Relaxed surfaces of Ta2V3Si (P63/mmc)

Miller indices refer to the conventional cell with roughly a = 4.9 Å, c = 8.4 Å. A slab's termination, or an adsorbate's site, needn't be the most stable one. Unless it was free, the lattice is the bulk crystal's, which may come from another functional.

A (0001) slab with Ta6 beyond the crystal's formula (Si4Ta14V12), relaxed in r2SCAN:
30
Lattice="4.9148 0 0 0 8.5127 0 0 0 24.2786" pbc="T T F"
Ta 2.457 1.474 7.637
Ta 0 5.617 7.705
Ta 0 8.454 7.667
Si 2.457 4.274 7.91
Ta 0 2.809 8.547
Ta 2.457 7.087 8.562
V 1.247 0.71 10.036
V 3.667 0.71 10.036
V 2.457 2.808 10.059
V 1.204 4.982 10.068
V 3.71 4.982 10.068
V 0 7.071 10.057
Ta 0 2.839 11.644
Ta 2.457 7.089 11.64
Si 0 0 12.139
Si 2.457 4.256 12.139
Ta 2.457 1.423 12.638
Ta 0 5.673 12.634
V 0 1.441 14.221
V 1.204 3.531 14.211
V 3.71 3.531 14.211
V 2.457 5.705 14.219
V 1.247 7.803 14.243
V 3.667 7.803 14.243
Ta 2.457 1.426 15.717
Ta 0 5.703 15.732
Si 2.457 4.239 16.368
Ta 0 0.059 16.611
Ta 0 2.896 16.573
Ta 2.457 7.039 16.642

A (0001) slab with Ta6V3 beyond the crystal's formula (Si2Ta10V9), relaxed in r2SCAN:
21
Lattice="4.9148 0 0 -2.4574 4.2563 0 0 0 28.4533" pbc="T T F"
Ta 0 2.838 7.586
Ta 0 0 7.743
Ta 2.457 1.419 8.575
V 0 1.44 10.059
V -1.211 3.537 10.059
V 1.211 3.537 10.059
Ta 2.457 1.419 11.615
Si 0 0 12.148
Ta 0 2.838 12.631
V 1.257 0.726 14.227
V 3.657 0.726 14.227
V 2.457 2.804 14.227
Ta 0 2.838 15.822
Si 0 0 16.306
Ta 2.457 1.419 16.839
V 0 1.44 18.395
V -1.211 3.537 18.395
V 1.211 3.537 18.395
Ta 2.457 1.419 19.878
Ta 0 0 20.71
Ta 0 2.838 20.868

A (0001) slab with SiV2 beyond the crystal's formula (Si4Ta6V11), relaxed in r2SCAN:
21
Lattice="4.9148 0 0 -2.4574 4.2563 0 0 0 28.4533" pbc="T T F"
Si 0 0 7.916
V 0 2.838 7.906
Ta 2.457 1.419 8.565
V 0 1.449 10.059
V -1.203 3.532 10.059
V 1.203 3.532 10.059
Ta 2.457 1.419 11.628
Si 0 0 12.141
Ta 0 2.838 12.641
V 1.261 0.728 14.227
V 3.653 0.728 14.227
V 2.457 2.8 14.227
Ta 0 2.838 15.813
Si 0 0 16.312
Ta 2.457 1.419 16.825
V 0 1.449 18.394
V -1.203 3.532 18.394
V 1.203 3.532 18.394
Ta 2.457 1.419 19.888
Si 0 0 20.537
V 0 2.838 20.547

A (0001) slab with Si2Ta2V2 beyond the crystal's formula (Si6Ta10V14), relaxed in r2SCAN:
30
Lattice="4.9148 0 0 0 8.5127 0 0 0 24.2786" pbc="T T F"
Ta 0 5.677 7.729
V 2.457 1.422 7.893
Si 2.457 4.265 7.892
Si 0 8.504 7.904
Ta 0 2.825 8.552
Ta 2.457 7.11 8.554
V 2.457 2.812 10.047
V 1.253 0.724 10.057
V 3.662 0.724 10.057
V 1.201 4.982 10.059
V 3.713 4.982 10.059
V 0 7.06 10.069
Ta 0 2.837 11.642
Ta 2.457 7.095 11.642
Si 0 0 12.139
Si 2.457 4.256 12.139
Ta 2.457 1.418 12.636
Ta 0 5.675 12.637
V 0 1.453 14.21
V 1.201 3.53 14.22
V 3.713 3.53 14.22
V 2.457 5.701 14.231
V 1.253 7.789 14.222
V 3.662 7.789 14.222
Ta 2.457 1.403 15.725
Ta 0 5.687 15.726
Si 0 0.009 16.374
Si 2.457 4.248 16.386
V 2.457 7.091 16.386
Ta 0 2.836 16.549

A (0001) slab with Ta4V2 beyond the crystal's formula (Si4Ta12V14), relaxed in r2SCAN:
30
Lattice="4.9148 0 0 0 8.5127 0 0 0 24.2786" pbc="T T F"
Ta 2.457 1.438 7.648
Ta 0 5.673 7.715
Si 2.457 4.264 7.902
V 0 8.456 7.866
Ta 0 2.811 8.552
Ta 2.457 7.097 8.58
V 1.246 0.713 10.042
V 3.669 0.713 10.042
V 2.457 2.808 10.048
V 1.204 4.978 10.063
V 3.711 4.978 10.063
V 0 7.075 10.064
Ta 0 2.844 11.642
Ta 2.457 7.085 11.641
Si 0 0 12.139
Si 2.457 4.256 12.139
Ta 2.457 1.428 12.638
Ta 0 5.668 12.637
V 0 1.438 14.215
V 1.204 3.535 14.216
V 3.711 3.535 14.216
V 2.457 5.705 14.23
V 1.246 7.8 14.236
V 3.669 7.8 14.236
Ta 2.457 1.415 15.699
Ta 0 5.701 15.727
V 0 0.057 16.412
Si 2.457 4.248 16.377
Ta 0 2.84 16.563
Ta 2.457 7.074 16.63

A (0001) slab with SiTa2 beyond the crystal's formula (Si4Ta8V9), relaxed in r2SCAN:
21
Lattice="4.9148 0 0 -2.4574 4.2563 0 0 0 28.4533" pbc="T T F"
Ta 0 2.838 7.722
Si 0 0 7.878
Ta 2.457 1.419 8.545
V 0 1.449 10.059
V -1.203 3.532 10.059
V 1.203 3.532 10.059
Ta 2.457 1.419 11.629
Si 0 0 12.134
Ta 0 2.838 12.637
V 1.26 0.727 14.227
V 3.655 0.727 14.227
V 2.457 2.802 14.227
Ta 0 2.838 15.816
Si 0 0 16.319
Ta 2.457 1.419 16.824
V 0 1.449 18.394
V -1.203 3.532 18.394
V 1.203 3.532 18.394
Ta 2.457 1.419 19.908
Si 0 0 20.575
Ta 0 2.838 20.732

A (0001) slab with Si2V3 beyond the crystal's formula (Si4Ta4V9), relaxed in r2SCAN:
17
Lattice="4.9148 0 0 -2.4574 4.2563 0 0 0 26.3951" pbc="T T F"
Si 2.457 1.419 8.066
V 0 1.426 8.951
V -1.222 3.543 8.951
V 1.222 3.543 8.951
Ta 2.457 1.419 10.669
Si 0 0 11.072
Ta 0 2.838 11.617
V 1.25 0.722 13.198
V 3.664 0.722 13.198
V 2.457 2.812 13.198
Ta 0 2.838 14.778
Si 0 0 15.323
Ta 2.457 1.419 15.726
V 0 1.426 17.444
V -1.222 3.543 17.444
V 1.222 3.543 17.444
Si 2.457 1.419 18.33
